Relaxed point defects in AgGaGe2O6 (C2/c)

Each is one defect in a periodic cell, named by the atoms that it adds and removes. Nearby atoms may have rearranged, and its site needn't be the most stable one. Unless it was free, the lattice is the bulk crystal's, which may come from another functional.

Ge in place of one O atom (Ag8Ga8Ge17O47, charge -1, atomic moments summing to 0.7 μB), loosely relaxed in r2SCAN:
80
Lattice="-9.9854 0 0.0313 -1.6437 8.9597 5.2634 1.6437 8.9597 -5.2634" pbc="T T T"
O -7.583 9.42 -4.653
Ge -5.848 9.555 -4.154
Ag -3.686 7.182 -4.011
Ga 1.192 8.06 -3.966
O -0.367 6.976 -3.692
Ge -1.633 9.889 -3.736
Ge -5.686 11.674 -3.35
O 0.047 9.621 -3.274
O -5.524 8.451 -2.745
O -2.768 9.06 -2.652
O -7.816 4.578 -2.623
O -0.587 4.414 -2.55
O -0.568 13.52 -2.51
O -8.334 8.236 -1.95
O -3.374 3.805 -1.946
O -3.306 12.853 -1.869
Ge -1.692 3.56 -1.466
O -3.048 6.482 -1.501
Ge -6.645 8.021 -1.458
O -8.119 10.984 -1.517
Ge -1.621 12.614 -1.414
Ga -4.602 5.33 -1.326
Ag 0.322 6.316 -1.293
Ga 0.414 9.807 -1.326
Ag -4.566 10.742 -1.304
Ag -9.547 15.256 -1.278
O -3.115 15.487 -1.329
Ge -2.517 8.103 -1.154
Ge -7.481 12.584 -1.226
Ga -4.589 14.289 -1.249
Ge -7.539 3.717 -1.086
O -1.119 10.974 -1.112
O -6.191 15.356 -1.089
O -6.112 6.448 -0.934
O -5.796 3.818 -0.755
O -0.813 8.313 -0.675
O -5.832 12.794 -0.558
O -3.601 8.968 -0.052
O -6.357 9.132 -0.08
O -3.616 0.13 -0.033
O -8.551 4.757 -0.031
O -8.59 13.223 0.018
O -1.368 4.367 0.099
O -1.353 13.501 0.117
O -4.135 5.143 0.653
O -9.153 9.646 0.666
O -4.19 14.109 0.731
O -8.98 15.803 1.049
Ge -7.446 9.82 1.14
O -3.901 11.459 1.14
Ge -2.437 5.302 1.156
Ge -2.495 14.3 1.202
Ag -10.12 2.642 1.295
O -3.632 2.61 1.286
Ga -5.245 3.659 1.325
O -1.935 6.959 1.33
Ag -5.33 7.204 1.307
Ga -0.442 8.171 1.302
O -8.812 7.109 1.446
Ag -10.356 11.645 1.387
Ga -5.444 12.615 1.371
Ge -3.355 9.851 1.492
Ge -8.353 14.235 1.451
Ge -8.291 5.437 1.611
O -6.916 11.413 1.585
O -1.662 9.653 1.95
O -6.665 14.143 1.997
O -6.584 5.416 2.067
O -7.175 8.892 2.642
O -4.463 8.973 2.553
O -9.539 4.766 2.701
O -10.053 8.356 3.28
Ge -8.344 7.965 3.61
O -9.839 11.086 3.861
Ga -1.275 9.767 3.952
Ag -6.473 10.735 4.046
Ge -4.232 8.16 4.126
O -2.853 10.87 4.069
O -2.539 8.232 4.568
O -8.06 8.849 5.156

Ge in place of one Ag atom (Ag7Ga8Ge17O48, charge +1), loosely relaxed in r2SCAN:
80
Lattice="-9.9854 0 0.0313 -1.6437 8.9597 5.2634 1.6437 8.9597 -5.2634" pbc="T T T"
O -7.571 9.672 -4.6
Ge -5.86 9.927 -4.234
Ag -3.868 7.162 -4.022
Ga -8.74 8.211 -3.887
O -0.102 6.857 -3.77
Ge -1.786 9.698 -3.667
O -7.056 7.186 -3.629
Ge -8.787 11.956 -3.43
O -0.056 9.618 -3.294
O -2.79 8.658 -2.617
O -5.581 9.265 -2.6
O -7.744 4.558 -2.517
O -7.704 13.426 -2.528
O -3.367 3.785 -2.003
O -3.345 12.743 -1.997
O -8.377 8.429 -1.912
Ge -6.628 8.147 -1.67
Ge -1.636 3.556 -1.644
Ge -1.633 12.476 -1.619
O -8.47 11.296 -1.54
Ag 0.387 6.261 -1.408
Ag 0.315 15.226 -1.361
Ga -4.576 5.28 -1.262
Ga 0.289 9.729 -1.295
O -1.326 10.779 -1.336
Ga -4.52 14.296 -1.3
Ag -4.492 10.766 -1.247
O -2.848 15.272 -1.166
O -5.945 15.592 -1.213
O -5.933 6.627 -1.143
O -2.9 6.307 -0.991
Ge -2.52 8.035 -0.978
Ge -7.549 3.668 -0.922
Ge -7.511 12.603 -0.766
O -5.798 3.857 -0.667
O -5.758 12.873 -0.677
O -0.799 8.195 -0.583
O -1.336 4.326 -0.062
O -6.433 9.067 -0.086
O -1.301 13.299 -0.067
O -6.39 0.101 -0.027
O -8.569 4.769 0.049
O -8.524 13.827 0.041
O -3.613 8.871 0.104
O -3.632 17.759 0.053
O -9.241 9.708 0.65
O -4.186 5.06 0.733
O -4.145 14.105 0.683
Ge -2.449 5.353 0.879
Ge -7.521 9.886 1.012
O -7.142 11.638 0.951
Ge -2.396 14.29 0.95
O -7.118 2.681 1.143
O -4.076 11.316 1.148
O -4.096 2.289 1.184
Ag -5.466 7.192 1.242
Ga -5.429 3.649 1.326
Ga -5.375 12.684 1.3
Ga -10.404 8.143 1.417
Ag -10.388 11.682 1.431
O -8.73 7.15 1.525
O -1.765 6.786 1.6
Ge -8.29 5.463 1.669
Ge -3.386 9.797 1.664
Ge -8.31 14.433 1.709
O -6.573 5.212 2.024
O -1.65 9.574 1.959
O -6.58 14.158 2.041
O -2.128 4.175 2.409
O -2.199 13.324 2.489
O -4.459 8.748 2.634
O -7.243 9.3 2.658
O -9.999 8.373 3.368
Ge -8.258 8.197 3.655
O -2.942 10.802 3.755
O -9.871 11.105 3.833
Ga -1.274 9.807 3.957
Ag -6.118 10.774 4.023
Ge -4.135 8.023 4.225
O -2.433 8.267 4.642

Ge in place of one Ga atom (Ag8Ga7Ge17O48, charge +1), relaxed in r2SCAN:
80
Lattice="-9.9854 0 0.0313 -1.6437 8.9597 5.2634 1.6437 8.9597 -5.2634" pbc="T T T"
O -7.539 9.659 -4.591
Ge -5.83 9.823 -4.125
O -7.203 7.021 -3.972
O -0.317 7.017 -3.888
Ag -3.762 7.148 -3.935
Ga 1.231 8.15 -3.944
Ge -1.696 9.819 -3.736
O 0.014 9.656 -3.271
O -2.741 8.875 -2.658
O -0.573 4.556 -2.61
O -5.567 9.015 -2.556
O -0.575 13.419 -2.601
O -3.354 3.808 -1.98
O -3.39 12.774 -1.963
O -8.369 8.319 -1.924
Ge -1.645 3.634 -1.548
Ge -6.654 8.106 -1.487
Ge -1.681 12.554 -1.522
O -3.045 15.437 -1.412
Ga -4.578 5.31 -1.294
Ag -9.499 6.272 -1.345
O -2.986 6.412 -1.315
Ga 0.406 9.815 -1.302
Ag -4.589 10.768 -1.29
Ga -4.585 14.279 -1.317
Ag 0.322 15.23 -1.259
O -6.173 15.38 -1.274
O -6.111 6.48 -1.185
O -8.042 10.941 -1.208
Ge -7.491 3.594 -1.087
Ge -2.525 8.071 -1.084
O -1.144 10.931 -1.149
Ge -7.522 12.601 -1.061
O -5.782 3.81 -0.645
O -0.818 8.264 -0.564
O -5.813 12.771 -0.63
O -1.376 4.403 0.046
O -8.597 4.459 -0.008
O -3.601 8.947 -0.002
O -1.408 13.435 0.015
O -8.595 13.519 0.004
O -6.395 8.954 0.065
O -6.425 17.847 0.058
O -4.171 5.159 0.69
O -9.209 9.559 0.744
O -4.199 14.14 0.658
Ge -2.456 5.316 1.112
Ge -7.477 9.848 1.136
O -3.857 11.463 1.149
Ge -2.488 14.34 1.087
O -8.964 6.936 1.155
O -3.869 2.496 1.289
Ag -0.415 2.656 1.318
Ga -5.408 3.655 1.327
Ag -5.399 7.165 1.327
Ge -0.411 8.118 1.315
Ag -0.416 11.672 1.314
Ga -5.404 12.618 1.324
O -6.95 2.503 1.377
Ge -8.356 5.318 1.539
O -1.841 6.93 1.504
Ge -3.33 9.848 1.527
O -6.953 11.466 1.506
Ge -8.323 14.342 1.571
O -1.598 9.553 1.918
O -6.642 5.168 1.963
O -6.612 14.141 1.998
O -9.437 4.417 2.613
O -4.414 8.948 2.594
O -9.404 13.44 2.643
O -7.208 8.949 2.667
O -9.99 8.262 3.227
Ge -8.284 8.077 3.752
O -9.674 10.932 3.803
Ga -1.23 9.807 3.934
O -2.772 10.932 3.853
Ag -6.219 10.768 3.952
Ge -4.155 8.107 4.15
O -2.44 8.318 4.592
O -5.243 9.013 5.218
